Relaxed point defects in Cu2HgGeTeS3 (Cm)

Each is one defect in a periodic cell, named by the atoms that it adds and removes. Nearby atoms may have rearranged, and its site needn't be the most stable one. Unless it was free, the lattice is the bulk crystal's, which may come from another functional.

Te in place of one Cu atom (Cu11Ge6Hg6S18Te7, charge +1), relaxed in r2SCAN:
48
Lattice="3.8904 -8.0132 -5.4374 4.1641 -8.0132 5.4294 -8.0545 -8.0132 0.0079" pbc="T T T"
Te -2.989 -14.731 -5.332
S 1.834 -9.86 -4.347
S -1.434 -13.588 -3.689
Ge 1.757 -8.042 -2.967
Hg -2.202 -16.404 -2.83
Hg 1.892 -11.99 -2.837
Ge -2.155 -11.682 -2.754
S -0.022 -16.043 -1.467
S 0.044 -8.087 -1.457
S 4.052 -12.048 -1.444
S -3.981 -11.945 -1.45
Te -0.364 -20.114 -1.271
Te 3.699 -7.971 -1.263
Te -0.27 -4.168 -1.342
Te 3.706 -15.992 -1.25
Te -4.452 -7.921 -1.214
Te -0.204 -11.896 -1.099
Cu 0.014 -17.858 -0.114
Cu -0.042 -14.271 -0.058
Cu 4.038 -10.237 -0.055
Cu -0.108 -1.968 -0.111
Cu 3.966 -18.205 0.002
Cu -3.952 -13.735 -0.035
Cu -4.049 -10.158 -0.023
Cu 0.094 -6.357 0.002
Cu 3.994 -13.785 0.08
Cu -3.751 -5.546 0.086
Cu 0.004 -9.705 0.158
S -1.991 -17.911 1.023
S 6.047 -14.3 1.024
S -6.119 -10.352 0.987
S 2.055 -5.766 1.04
S 1.959 -18.042 1.145
S -2.022 -14.245 1.093
S 1.915 -13.727 1.071
S 2.051 -10.154 1.138
S -2.066 -9.774 1.133
S -1.875 -6.211 1.14
Ge -2.19 -16.132 2.368
Hg 1.854 -7.873 2.421
Hg 2.111 -15.797 2.542
Hg 6.104 -12.116 2.462
Hg -2.076 -12.002 2.546
Ge 1.879 -11.94 2.514
Ge -2.166 -7.995 2.543
Ge 1.865 -4.011 2.489
S 4.086 -8.337 3.715
S 0.13 -11.966 3.974

Te in place of one Cu atom (Cu11Ge6Hg6S18Te7, charge +2, atomic moments summing to 0.7 μB), loosely relaxed in r2SCAN:
48
Lattice="3.8904 -8.0132 -5.4374 4.1641 -8.0132 5.4294 -8.0545 -8.0132 0.0079" pbc="T T T"
S 1.85 -9.9 -4.326
S -1.869 -13.702 -4.096
Hg 1.964 -12.096 -2.858
Ge -2.155 -11.852 -2.855
Ge 1.74 -8.152 -2.875
Hg -2.043 -16.106 -2.744
S 0.104 -15.977 -1.413
S -3.906 -11.965 -1.42
S 4.112 -12.03 -1.439
S 0.026 -8.079 -1.425
Te 3.751 -16.035 -1.268
Te 3.728 -7.974 -1.266
Te -0.255 -4.149 -1.3
Te -0.281 -19.926 -1.245
Te -0.213 -11.962 -1.208
Te -4.409 -7.967 -1.24
Cu 4.082 -10.22 -0.063
Cu 4.044 -18.258 -0.023
Cu 0.105 -17.71 0.025
Cu 0.04 -14.204 0.009
Cu 4.012 -13.805 -0.018
Cu -3.944 -13.748 -0.025
Cu -3.998 -10.184 0.017
Cu 0.109 -6.345 0.045
Cu -3.893 -5.736 0.019
Cu -0.024 -1.863 -0.002
Te 0.088 -22.922 0.112
Cu -0.014 -9.775 0.095
S -1.965 -17.787 1.004
S 2.061 -10.235 1.044
S 2.091 -5.699 1.046
S 2.068 -18.116 1.137
S -1.992 -14.171 1.077
S 2.025 -13.796 1.114
S -6.035 -10.181 1.113
S -1.932 -6.235 1.099
S 5.945 -14.289 1.161
S -2.039 -9.817 1.155
Hg 1.713 -7.941 2.185
Ge -2.097 -16.008 2.397
Ge 1.931 -11.981 2.492
Ge -2.103 -8.007 2.522
Ge 1.918 -3.954 2.509
Hg 2.01 -15.925 2.606
Hg -1.94 -12.022 2.606
Hg -1.888 -19.665 2.719
S 4.026 -8.493 3.545
S 0.23 -12.018 3.986

Te in place of one Hg atom (Cu12Ge6Hg5S18Te7, charge +2), loosely relaxed in r2SCAN:
48
Lattice="3.8904 -8.0132 -5.4374 4.1641 -8.0132 5.4294 -8.0545 -8.0132 0.0079" pbc="T T T"
S -2.189 -13.595 -4.344
S 1.862 -9.829 -4.336
Te -1.84 -15.968 -3.23
Ge 1.813 -8.009 -2.994
Hg 1.963 -12.008 -2.867
Ge -2.263 -11.858 -2.851
S 0.027 -16.035 -1.409
S 4.105 -12.081 -1.442
S -3.969 -12.043 -1.386
S 0.184 -8.06 -1.419
Te 3.958 -8.032 -1.401
Te -0.264 -20.02 -1.271
Te 3.738 -16.025 -1.283
Te -0.271 -12.037 -1.27
Te -0.266 -4.044 -1.279
Te -4.3 -8.031 -1.236
Cu 4.051 -10.225 -0.058
Cu 0.03 -22.237 0.002
Cu 4.011 -18.229 0.002
Cu 0.002 -14.269 0.043
Cu -3.995 -13.889 0.005
Cu 4.029 -13.824 0.017
Cu -0.012 -9.828 0.001
Cu 0.013 -6.271 -0.029
Cu -4.038 -5.779 0.022
Cu -0.012 -1.836 -0.002
Cu -0.039 -17.773 0.068
Cu -4.057 -10.266 0.051
S 1.99 -18.123 1.13
S 6.055 -14.201 1.091
S 2.001 -13.825 1.117
S -6.097 -10.401 1.114
S 2.036 -10.206 1.065
S -2.033 -9.83 1.106
S -2.005 -6.199 1.087
S 2.02 -5.929 1.083
S -2.048 -17.822 1.153
S -2.011 -14.224 1.154
Ge -2.113 -16.02 2.549
Ge 1.942 -11.997 2.488
Ge -2.056 -8.007 2.45
Ge 1.932 -4.174 2.531
Hg -1.924 -20.018 2.578
Hg 2.133 -15.941 2.645
Hg -1.899 -12.016 2.593
Hg 2.123 -8.083 2.576
S 0.237 -12.008 4.004
S -3.814 -16.044 4.055

Te in place of one Hg atom (Cu12Ge6Hg5S18Te7, charge +1, atomic moments summing to 0.8 μB), loosely relaxed in r2SCAN:
48
Lattice="3.8904 -8.0132 -5.4374 4.1641 -8.0132 5.4294 -8.0545 -8.0132 0.0079" pbc="T T T"
S -2.114 -13.441 -4.399
S 1.857 -9.833 -4.289
Te -2.447 -15.923 -3.66
Hg 1.968 -12.059 -2.867
Ge 1.74 -8.021 -2.922
Ge -2.201 -11.803 -2.825
S 0.047 -16.071 -1.407
S 4.125 -12.078 -1.442
S -3.932 -12.023 -1.394
S 0.092 -8.057 -1.388
Te 3.916 -8.02 -1.426
Te 3.78 -16.024 -1.289
Te -0.271 -4.048 -1.264
Te -0.259 -20.126 -1.208
Te -0.242 -12.024 -1.22
Te -4.312 -8.011 -1.219
Cu 4.026 -18.223 0.009
Cu 0.047 -17.811 0.013
Cu 0.042 -14.314 -0.004
Cu -3.944 -13.854 0.011
Cu 4.047 -13.828 0.02
Cu 4.115 -10.234 -0.042
Cu 0.022 -6.278 0.023
Cu -3.96 -5.74 0.019
Cu -0.02 -1.806 0.042
Cu 0.043 -22.425 0.105
Cu -3.988 -10.251 0.057
Cu -0.008 -9.814 0.055
S 2.075 -10.214 1.044
S -1.984 -17.832 1.125
S -1.97 -14.226 1.145
S 2.019 -13.792 1.106
S -6.046 -10.478 1.077
S -1.996 -6.236 1.135
S 2.059 -5.914 1.063
S 2.037 -18.068 1.169
S 6.042 -14.218 1.15
S -2.018 -9.823 1.167
Ge -2.099 -16.033 2.519
Ge 1.958 -11.984 2.486
Hg 2.052 -8.069 2.509
Ge 1.965 -4.175 2.55
Hg -1.917 -19.975 2.616
Hg 2.079 -15.877 2.62
Hg -1.933 -12.012 2.601
Ge -2.146 -8.021 2.576
S -3.855 -16.095 3.944
S 0.245 -11.987 3.983

Te in place of one Ge atom (Cu12Ge5Hg6S18Te7, charge +2), loosely relaxed in r2SCAN:
48
Lattice="3.8904 -8.0132 -5.4374 4.1641 -8.0132 5.4294 -8.0545 -8.0132 0.0079" pbc="T T T"
S 1.881 -9.774 -4.367
S -2.094 -13.862 -4.309
Ge -2.219 -12.056 -2.932
Hg 1.992 -11.933 -2.921
Ge 1.807 -8.001 -2.949
Hg -2.068 -16.058 -2.845
S -3.959 -12.109 -1.487
S 0.107 -8.041 -1.451
S 4.111 -12.034 -1.45
Te -0.246 -20.048 -1.259
Te -0.218 -12.122 -1.28
Te -4.302 -8.029 -1.267
Te 3.755 -8.027 -1.289
Te -0.238 -3.943 -1.282
Te 3.761 -16.005 -1.22
S -0.077 -16.073 -1.066
Cu -3.957 -10.323 -0.094
Cu 0.141 -9.887 -0.086
Cu 0.14 -6.172 -0.103
Cu 0.075 -22.269 0.015
Cu 4.053 -18.253 0.001
Cu -4.011 -13.826 0.004
Cu 4.06 -13.775 0.029
Cu 4.051 -10.245 -0.038
Cu -3.986 -5.759 -0.049
Cu 0.067 -1.781 0.048
Cu -0.063 -17.92 0.196
Cu -0.012 -14.219 0.201
S -1.916 -9.998 0.82
S -1.886 -5.958 0.848
S 2.044 -18.245 1.148
S 6.068 -14.234 1.056
S -5.958 -10.217 1.114
S 2.072 -10.203 1.127
S 2.05 -5.803 1.129
S -2.099 -17.86 1.189
S -2.072 -14.217 1.17
S 2.04 -13.813 1.162
Ge -2.137 -16.017 2.549
Hg 6.134 -12.087 2.52
Ge 1.913 -11.997 2.52
Hg -1.982 -11.921 2.519
Te -2.33 -7.963 2.482
Ge 1.95 -3.994 2.516
Hg 2.089 -16.028 2.599
Hg 2.091 -7.991 2.563
S -3.841 -16.045 4.034
S 0.173 -11.99 3.955

Te in place of one Ge atom (Cu12Ge5Hg6S18Te7, charge +1, atomic moments summing to 0.8 μB), loosely relaxed in r2SCAN:
48
Lattice="3.8904 -8.0132 -5.4374 4.1641 -8.0132 5.4294 -8.0545 -8.0132 0.0079" pbc="T T T"
S 1.881 -9.774 -4.37
S -2.095 -13.868 -4.311
Ge 1.812 -7.995 -2.962
Ge -2.202 -12.071 -2.918
Hg 2.01 -11.943 -2.939
Hg -2.043 -16.041 -2.801
S -3.952 -12.113 -1.48
S 0.115 -8.043 -1.462
S 4.112 -12.033 -1.448
Te -0.247 -20.046 -1.254
Te 3.693 -16.008 -1.254
Te -0.195 -12.142 -1.312
Te -4.308 -8.024 -1.27
Te 3.744 -8.031 -1.286
Te -0.215 -3.934 -1.295
S -0.082 -16.064 -1.024
Cu -3.97 -10.314 -0.093
Cu 0.147 -9.899 -0.121
Cu 0.14 -6.18 -0.12
Cu 0.085 -22.27 0.008
Cu 4.05 -18.242 0.002
Cu -4.021 -13.831 0.014
Cu 4.049 -13.786 0.02
Cu 4.046 -10.251 -0.031
Cu -3.983 -5.752 -0.047
Cu 0.072 -1.768 0.057
Cu -0.041 -17.93 0.207
Cu -0.008 -14.204 0.233
S -1.901 -10.048 0.805
S -1.881 -5.94 0.853
S 6.068 -14.232 1.045
S -5.961 -10.202 1.127
S 2.061 -10.195 1.121
S 2.039 -5.803 1.129
S 2.045 -18.264 1.158
S -2.096 -17.856 1.18
S -2.078 -14.21 1.184
S 2.042 -13.802 1.177
Te -2.406 -7.97 2.44
Hg -1.907 -20.096 2.524
Ge -2.138 -16.024 2.539
Ge 1.931 -11.981 2.53
Hg -1.97 -11.914 2.524
Ge 1.952 -3.993 2.517
Hg 2.097 -16.032 2.601
Hg 2.066 -7.992 2.586
S -3.839 -16.044 4.029
S 0.183 -11.984 3.962

Cu in place of one S atom (Cu13Ge6Hg6S17Te6, charge +1), loosely relaxed in r2SCAN:
48
Lattice="3.8904 -8.0132 -5.4374 4.1641 -8.0132 5.4294 -8.0545 -8.0132 0.0079" pbc="T T T"
S -2.176 -13.722 -4.353
S 1.868 -9.805 -4.347
Cu -0.288 -17.661 -2.953
Hg 1.987 -12.09 -3.002
Ge 1.882 -7.977 -2.997
Ge -2.255 -11.981 -2.913
Hg -1.386 -15.447 -2.489
S 4.082 -12.062 -1.475
S 0.182 -8.058 -1.488
Te 3.99 -8.043 -1.492
Te -0.2 -19.854 -1.387
S -3.953 -12.087 -1.418
Te 3.478 -16.015 -1.296
Te -0.219 -12.172 -1.321
Te -4.365 -8.026 -1.231
Te -0.202 -3.979 -1.201
Cu -4.106 -13.93 -0.068
Cu 3.982 -10.217 -0.11
Cu 0.15 -9.893 -0.133
Cu 0.023 -22.147 0.013
Cu 4.048 -18.163 -0.014
Cu 4.015 -13.822 -0.048
Cu -3.994 -10.294 -0.005
Cu 0.062 -6.289 -0.047
Cu -4.031 -5.758 -0.017
Cu 0.044 -1.739 0.049
Cu -0.09 -18.136 0.549
Cu -0.041 -13.85 0.594
S 6.016 -14.187 1.022
S -1.925 -9.876 0.957
S -2.005 -6.264 0.996
S -2.119 -14.279 1.139
S 2.058 -10.165 1.118
S 2.01 -5.927 1.114
S 2.028 -18.157 1.181
S -2.169 -17.844 1.17
S 2.07 -13.761 1.228
S -6.009 -10.263 1.185
Ge -2.37 -8.062 2.384
Hg -1.742 -12.034 2.476
Ge 1.892 -4.11 2.464
Hg -1.911 -20.095 2.578
Ge -2.191 -16.047 2.578
Ge 2.011 -11.915 2.567
Hg 2.103 -15.963 2.699
Hg 1.938 -8.042 2.686
S 0.27 -11.964 4.035
S -3.897 -15.973 4.069

Cu in place of one S atom (Cu13Ge6Hg6S17Te6, charge -1), loosely relaxed in r2SCAN:
48
Lattice="3.8904 -8.0132 -5.4374 4.1641 -8.0132 5.4294 -8.0545 -8.0132 0.0079" pbc="T T T"
Cu -1.879 -13.442 -5.061
S 1.88 -9.825 -4.236
Hg -2.708 -15.312 -3.631
Ge -2.254 -11.956 -3.18
Ge 1.786 -8.016 -2.866
Hg 2.015 -12.03 -2.749
Hg 1.906 -3.945 -2.626
S -0.087 -16.03 -1.645
S -3.88 -11.994 -1.486
S 4.201 -12.106 -1.41
Te -0.334 -12.044 -1.389
S 0.047 -7.983 -1.434
Te -0.476 -4.033 -1.358
Te 3.819 -16.118 -1.251
Te 3.891 -8.056 -1.345
Te -0.201 -20.037 -1.172
Te -4.467 -8.002 -1.021
Cu -3.274 -5.922 -0.251
Cu -0.223 -22.379 -0.186
Cu 0.056 -14.315 -0.123
Cu -3.894 -13.81 -0.102
Cu 4.255 -10.264 -0.057
Cu 0.029 -9.829 -0.093
Cu 0.04 -17.617 -0.02
Cu 4.074 -13.881 0.023
Cu 0.203 -6.2 -0.019
Cu -3.983 -10.318 0.098
Cu 0.027 -1.921 0.051
Cu 3.92 -18.145 0.287
S 2.155 -10.116 0.795
S 2 -13.783 1.01
S -1.929 -14.177 1.116
S -1.948 -9.869 1.131
S 2.165 -5.835 1.094
S -1.934 -17.777 1.179
S 6.033 -14.205 1.193
S -6.012 -10.276 1.194
S 1.895 -17.864 1.329
S -1.717 -6.277 1.253
Ge 1.577 -11.825 2.364
Hg 1.985 -8.125 2.364
Ge -2.163 -15.972 2.531
Ge 2.015 -4.061 2.512
Hg -1.838 -12.035 2.599
Ge -2.106 -8.095 2.601
Hg 1.917 -15.613 2.748
S 4.129 -8.17 3.959
S -0.199 -12.114 4.656

Cu in place of one S atom (Cu13Ge6Hg6S17Te6, charge -3), loosely relaxed in r2SCAN:
48
Lattice="3.8904 -8.0132 -5.4374 4.1641 -8.0132 5.4294 -8.0545 -8.0132 0.0079" pbc="T T T"
S 1.904 -9.781 -4.19
Hg -2.127 -15.213 -3.642
Ge -2.551 -11.811 -3.18
Ge 1.913 -7.955 -2.849
Hg 1.95 -12.045 -2.694
Hg 1.838 -3.91 -2.468
S -0.034 -16.084 -1.602
Te -3.969 -16.004 -1.454
S 4.217 -12.114 -1.476
Te -0.468 -12.036 -1.447
S 0.114 -7.941 -1.449
Te -0.67 -4.013 -1.403
Te -0.021 -20.03 -1.301
Te 3.916 -16.211 -1.269
S -3.98 -11.982 -1.303
Te -4.203 -8.187 -1.294
Cu -0.27 -22.376 -0.206
Cu -0.004 -14.314 -0.171
Cu 4.259 -10.23 -0.175
Cu 4.137 -13.914 -0.069
Cu -0.041 -9.827 -0.148
Cu 0.017 -17.692 0.004
Cu -3.934 -13.884 -0.007
Cu 0.04 -6.153 -0.011
Cu 0 -1.917 0.025
Cu -4.008 -10.302 0.228
Cu 1.865 -21.171 0.347
Cu -3.944 -6.277 0.316
Cu 3.965 -18.186 0.41
S 2.142 -10.122 0.713
S 2.021 -13.712 0.804
S 2.065 -5.852 1.065
S -1.97 -17.853 1.153
S -1.938 -14.19 1.158
S 6.047 -14.163 1.195
S -6.073 -10.256 1.21
S -1.963 -9.894 1.169
S 1.914 -17.712 1.301
S -1.894 -6.327 1.251
Ge 1.461 -11.84 2.144
Hg 2.073 -8.162 2.329
Ge -2.058 -16.027 2.511
Ge 2.054 -4.062 2.479
Hg 2.134 -15.466 2.582
Ge -2.057 -8.121 2.616
Hg -1.317 -12.026 2.688
S -3.841 -16.168 3.956
S -0.142 -12.244 4.978

Cu in place of one S atom (Cu13Ge6Hg6S17Te6, charge -2, atomic moments summing to 0.8 μB), loosely relaxed in r2SCAN:
48
Lattice="3.8904 -8.0132 -5.4374 4.1641 -8.0132 5.4294 -8.0545 -8.0132 0.0079" pbc="T T T"
Cu -2.105 -13.318 -5.011
S 1.901 -9.778 -4.194
Hg -2.648 -15.35 -3.71
Ge -2.414 -11.893 -3.122
Ge 1.859 -7.959 -2.841
Hg 1.993 -12.025 -2.718
Hg 1.858 -3.94 -2.553
S -0.091 -16.057 -1.678
S 0.073 -7.942 -1.452
S 4.218 -12.101 -1.435
S -3.954 -11.985 -1.362
Te -0.39 -12.03 -1.393
Te 3.983 -8.025 -1.366
Te -0.606 -4.012 -1.403
Te -0.045 -20.039 -1.307
Te 3.873 -16.181 -1.264
Te -4.328 -8.131 -1.145
Cu -0.206 -22.358 -0.193
Cu 0.027 -14.337 -0.182
Cu 0.009 -17.668 -0.054
Cu 4.263 -10.252 -0.084
Cu -0.003 -9.803 -0.131
Cu -3.502 -6.056 -0.059
Cu 4.128 -13.902 -0.046
Cu -3.901 -13.847 -0.033
Cu 0.156 -6.15 -0.031
Cu 0.004 -1.904 0.018
Cu -3.992 -10.323 0.208
Cu 3.935 -18.105 0.447
S 2.138 -10.161 0.755
S 2.029 -13.779 0.872
S -1.912 -14.178 1.138
S -1.948 -9.87 1.145
S 2.125 -5.848 1.091
S -1.941 -17.814 1.169
S 6.053 -14.177 1.181
S -6.058 -10.275 1.199
S 1.847 -17.809 1.336
S -1.757 -6.288 1.26
Ge 1.474 -11.884 2.208
Hg 2.006 -8.173 2.332
Ge -2.111 -15.992 2.518
Ge 2.044 -4.066 2.511
Hg -1.408 -12.008 2.63
Ge -2.082 -8.1 2.608
Hg 1.998 -15.543 2.657
S 4.154 -8.149 3.915
S -0.232 -12.134 4.949

Cu in place of one Te atom (Cu13Ge6Hg6S18Te5, charge +1), loosely relaxed in r2SCAN:
48
Lattice="3.8904 -8.0132 -5.4374 4.1641 -8.0132 5.4294 -8.0545 -8.0132 0.0079" pbc="T T T"
S -2.155 -13.857 -4.277
S 1.886 -9.781 -4.284
Ge -2.245 -12.04 -2.929
Hg 1.937 -12.003 -2.937
Ge 2.005 -8.008 -2.812
Hg -2.297 -16.02 -2.614
S -4.005 -12.088 -1.472
S 4.122 -11.998 -1.469
S 0.166 -8.022 -1.45
S 0.051 -16.046 -1.412
Te -0.238 -20.079 -1.282
Te 3.736 -16.017 -1.287
Te -0.269 -12.022 -1.286
Te -4.304 -8.038 -1.311
Te -0.239 -3.986 -1.287
Cu 3.686 -8.002 -1.121
Cu 0.042 -6.243 -0.052
Cu 0.037 -22.298 0.04
Cu 4.045 -18.245 0.001
Cu 0.071 -17.843 -0.014
Cu 0.085 -14.242 -0.025
Cu 4.033 -13.779 -0.02
Cu -4.064 -10.283 -0.021
Cu 0.01 -9.784 -0.048
Cu -4.022 -5.819 -0.016
Cu -3.955 -13.749 0.07
Cu 4.088 -10.305 0.056
Cu 0.005 -1.788 0.053
S -2.021 -17.765 1.027
S -1.992 -14.229 1.041
S 2.046 -5.844 1.049
S 2.033 -18.22 1.134
S 6.064 -14.272 1.112
S 2.034 -13.822 1.123
S 2.027 -10.18 1.051
S -2.036 -9.802 1.075
S -1.996 -6.202 1.078
S -6.045 -10.188 1.162
Hg 6.078 -12.034 2.435
Ge -2.126 -16.002 2.492
Hg -1.91 -11.973 2.549
Ge 1.959 -11.992 2.488
Ge -2.15 -8.003 2.475
Ge 1.969 -4.003 2.48
Hg 2.156 -16.008 2.614
Hg 2.091 -8.008 2.588
S -3.815 -16.056 4.009
S 0.234 -12.011 3.986

Cu in place of one Te atom (Cu13Ge6Hg6S18Te5, charge -3), loosely relaxed in r2SCAN:
48
Lattice="3.8904 -8.0132 -5.4374 4.1641 -8.0132 5.4294 -8.0545 -8.0132 0.0079" pbc="T T T"
S 1.898 -9.734 -4.276
S -2.211 -13.951 -4.13
Ge -2.246 -12.062 -2.932
Hg 1.988 -11.922 -2.913
Ge 1.875 -7.878 -2.787
Hg -2.622 -15.921 -1.928
S 4.21 -11.998 -1.565
S -0.148 -7.943 -1.646
S 0.128 -16.103 -1.488
S -3.953 -12.118 -1.406
Te -0.238 -20.107 -1.35
Te 3.866 -16.089 -1.295
Te -0.258 -12.029 -1.29
Te -0.39 -3.97 -1.334
Te -4.287 -8.093 -1.233
Cu 3.188 -8.066 -0.898
Cu 4.441 -10.143 -0.251
Cu -0.011 -9.693 -0.202
Cu 0.084 -17.856 -0.051
Cu 0.062 -14.308 -0.072
Cu 4.073 -13.765 -0.11
Cu -0.024 -6.234 -0.132
Cu 0.051 -22.283 0.035
Cu -4.013 -10.32 0.045
Cu 0.037 -1.837 0.042
Cu 4.086 -18.296 0.089
Cu -3.871 -13.865 0.051
Cu -4.067 -5.964 0.243
S 2.301 -9.6 0.417
S 6.032 -14.175 1.035
S 2.047 -13.768 0.99
S 2.065 -5.898 0.959
S 2.016 -18.268 1.129
S -1.936 -9.868 1.105
S -1.872 -17.872 1.159
S -1.913 -14.237 1.156
S -6.003 -10.172 1.179
S -1.957 -6.246 1.167
Ge 2.019 -4.045 2.327
Hg 1.918 -15.842 2.381
Ge 1.677 -11.762 2.351
Ge -2.076 -16.053 2.538
Hg 2.156 -8.212 2.478
Ge -2.042 -8.069 2.521
Hg 6.028 -12.116 2.604
Hg -1.736 -11.969 2.748
S -3.799 -16.073 4.027
S 0.241 -12.206 4.273

Cu in place of one Hg atom (Cu13Ge6Hg5S18Te6, charge -1), loosely relaxed in r2SCAN:
48
Lattice="3.8904 -8.0132 -5.4374 4.1641 -8.0132 5.4294 -8.0545 -8.0132 0.0079" pbc="T T T"
S 1.873 -9.806 -4.311
S -2.142 -13.999 -4.184
Cu -1.977 -16.029 -2.933
Ge -2.245 -12.092 -2.933
Hg 1.984 -12.004 -2.857
Ge 1.876 -8.004 -2.896
S -0.103 -16.057 -1.551
S -3.944 -12.026 -1.404
S 4.125 -12.027 -1.433
S 0.13 -8.02 -1.424
Te 3.97 -8.006 -1.436
Te -0.26 -20.079 -1.266
Te 3.717 -16.045 -1.295
Te -0.268 -12.03 -1.285
Te -4.268 -8.025 -1.314
Te -0.262 -3.988 -1.271
Cu -0.016 -17.802 -0.06
Cu 0.006 -14.303 -0.06
Cu 4.041 -10.171 -0.059
Cu 4.042 -18.265 0.002
Cu -4.016 -13.861 -0.024
Cu 4.032 -13.82 -0.008
Cu -4.049 -10.221 0.029
Cu 0.007 -9.804 0.008
Cu 0.016 -6.22 0.003
Cu 0.066 -22.305 0.055
Cu -4.064 -5.836 0.054
Cu 0.048 -1.758 0.062
S 1.999 -18.283 1.095
S -2.02 -17.836 1.114
S -2.001 -14.216 1.111
S 6.047 -14.226 1.104
S 1.997 -13.831 1.103
S 2.033 -10.199 1.087
S -2.024 -9.811 1.119
S -2.016 -6.215 1.118
S 2.021 -5.756 1.092
S -6.015 -10.045 1.234
Ge -2.105 -16.024 2.493
Ge 1.924 -12.011 2.496
Ge -2.189 -8.011 2.527
Hg 2.082 -7.963 2.54
Ge 1.945 -3.928 2.488
Hg -1.91 -20.039 2.578
Hg 2.16 -16.061 2.559
Hg -1.915 -12.002 2.58
S -3.816 -16.045 3.995
S 0.22 -12.062 4.027

Cu in place of one Ge atom (Cu13Ge5Hg6S18Te6, charge -3), loosely relaxed in r2SCAN:
48
Lattice="3.8904 -8.0132 -5.4374 4.1641 -8.0132 5.4294 -8.0545 -8.0132 0.0079" pbc="T T T"
S -2.125 -13.86 -4.304
S 1.887 -9.843 -4.273
Hg 1.98 -12.233 -2.991
Ge 1.782 -8.012 -2.951
Ge -2.191 -12.039 -2.934
Hg -1.873 -15.997 -2.637
S -3.942 -12.082 -1.467
Te 3.642 -16.041 -1.363
S 4.109 -12.048 -1.42
S 0.083 -8.021 -1.425
Te -0.236 -20.062 -1.272
S 0.178 -16.017 -1.328
Te -0.221 -12.008 -1.289
Te -4.279 -8.046 -1.282
Te 3.759 -8.01 -1.324
Te -0.25 -4.005 -1.293
Cu 4.087 -18.18 -0.057
Cu 0.061 -22.275 0.017
Cu 0.033 -17.826 0.003
Cu -0.01 -14.22 0.031
Cu 4.021 -13.906 -0.044
Cu -4.036 -13.819 0.034
Cu -4.001 -10.301 -0.018
Cu 4.031 -10.234 -0.02
Cu -0.01 -9.787 0.031
Cu 0.015 -6.238 0.017
Cu -4.005 -5.789 -0.023
Cu 0.03 -1.819 0.074
S -2.051 -9.791 1.03
S -2.025 -6.215 1.025
S 2.057 -18.253 1.085
S -2.026 -17.817 1.106
S 6.07 -14.221 1.087
S 2.015 -13.806 1.118
S 2.021 -10.196 1.108
S 2.003 -5.809 1.138
S -2.036 -14.186 1.162
S -6.002 -10.206 1.161
Cu -2.236 -8.005 2.386
Hg -1.921 -20.025 2.529
Ge -2.075 -16.01 2.495
Hg 2.121 -16.032 2.535
Ge 1.913 -11.99 2.497
Hg -1.916 -11.77 2.459
Ge 1.935 -4.002 2.526
Hg 2.072 -7.992 2.799
S 0.198 -12.016 3.983
S -3.737 -16.076 4.055

Cu in place of one Ge atom (Cu13Ge5Hg6S18Te6, charge -2, atomic moments summing to 0.8 μB), loosely relaxed in r2SCAN:
48
Lattice="3.8904 -8.0132 -5.4374 4.1641 -8.0132 5.4294 -8.0545 -8.0132 0.0079" pbc="T T T"
S -2.125 -13.861 -4.299
S 1.874 -9.824 -4.308
Hg 1.97 -12.216 -2.998
Ge 1.779 -8.007 -2.959
Ge -2.192 -12.04 -2.927
Hg -1.868 -15.996 -2.645
S -3.937 -12.076 -1.458
S 4.098 -12.036 -1.441
S 0.09 -8.026 -1.433
Te -0.244 -20.06 -1.266
S 0.193 -16.023 -1.311
Te 3.622 -16.025 -1.347
Te -0.219 -12.015 -1.288
Te -4.299 -8.048 -1.28
Te 3.764 -8.013 -1.326
Te -0.232 -3.996 -1.295
Cu 4.086 -18.179 -0.071
Cu 0.062 -22.275 0.016
Cu 0.049 -17.83 0.017
Cu 0.006 -14.226 0.043
Cu 4.031 -13.87 -0.038
Cu -4.033 -13.826 0.026
Cu -3.989 -10.297 -0.002
Cu 4.03 -10.237 -0.021
Cu -0.003 -9.794 0.019
Cu 0.023 -6.233 -0.007
Cu -4.001 -5.796 -0.016
Cu 0.042 -1.812 0.074
S -2.002 -6.22 1.033
S 2.056 -18.252 1.107
S -2.025 -17.815 1.1
S 6.054 -14.22 1.064
S 2.019 -13.8 1.14
S 2.023 -10.188 1.107
S -2.02 -9.81 1.061
S 2.004 -5.817 1.132
S -2.032 -14.197 1.155
S -5.996 -10.205 1.165
Cu -2.241 -8.011 2.399
Hg -1.915 -20.014 2.531
Ge -2.108 -16.016 2.497
Ge 1.931 -11.979 2.507
Hg -1.93 -11.822 2.466
Ge 1.936 -4.011 2.519
Hg 2.109 -16.029 2.562
Hg 2.044 -8 2.743
S -3.791 -16.072 4.04
S 0.207 -12.023 3.987

Hg in place of one S atom (Cu12Ge6Hg7S17Te6, charge +2), loosely relaxed in r2SCAN:
48
Lattice="3.8904 -8.0132 -5.4374 4.1641 -8.0132 5.4294 -8.0545 -8.0132 0.0079" pbc="T T T"
Hg -2.168 -14.019 -4.649
S 1.87 -9.82 -4.322
Ge 1.776 -8.016 -2.95
Ge -2.222 -11.94 -2.908
Hg 1.991 -11.975 -2.826
Hg -2.027 -16.378 -2.698
S 0.102 -16.002 -1.42
S 4.125 -12.009 -1.401
S -3.926 -11.948 -1.423
S 0.092 -8.066 -1.419
Te -0.25 -11.984 -1.279
Te 3.759 -7.903 -1.309
Te -0.234 -4.068 -1.288
Te -0.242 -20.022 -1.237
Te 3.757 -16.009 -1.242
Te -4.371 -8.055 -1.19
Cu -0.464 -22.375 -0.351
Cu -3.53 -5.845 -0.316
Cu 3.989 -18.222 0.047
Cu 0.01 -14.181 -0.01
Cu 3.999 -13.773 0.021
Cu -4.008 -13.707 0.01
Cu 4.076 -10.168 -0.041
Cu 0.064 -6.288 -0.013
Cu -0.003 -1.9 0.044
Cu 0.045 -17.754 0.053
Cu -3.968 -10.264 0.102
Cu 0.027 -9.801 0.054
S -2.003 -17.766 1.117
S -2.006 -14.167 1.103
S 5.975 -14.174 1.148
S 1.981 -13.803 1.127
S -6.024 -10.321 1.11
S 2.049 -10.207 1.063
S 2.035 -5.845 1.12
S 2.011 -18.134 1.176
S -1.992 -9.82 1.153
S -1.899 -6.189 1.168
Ge -2.148 -15.965 2.491
Ge 1.97 -11.978 2.487
Ge -2.065 -8.014 2.529
Hg 2.04 -8.038 2.536
Ge 1.93 -4.081 2.537
Hg -1.888 -19.933 2.592
Hg -1.916 -12.034 2.595
Hg 2.086 -15.897 2.652
S 0.255 -11.964 4.002
S 4.197 -8.173 3.987
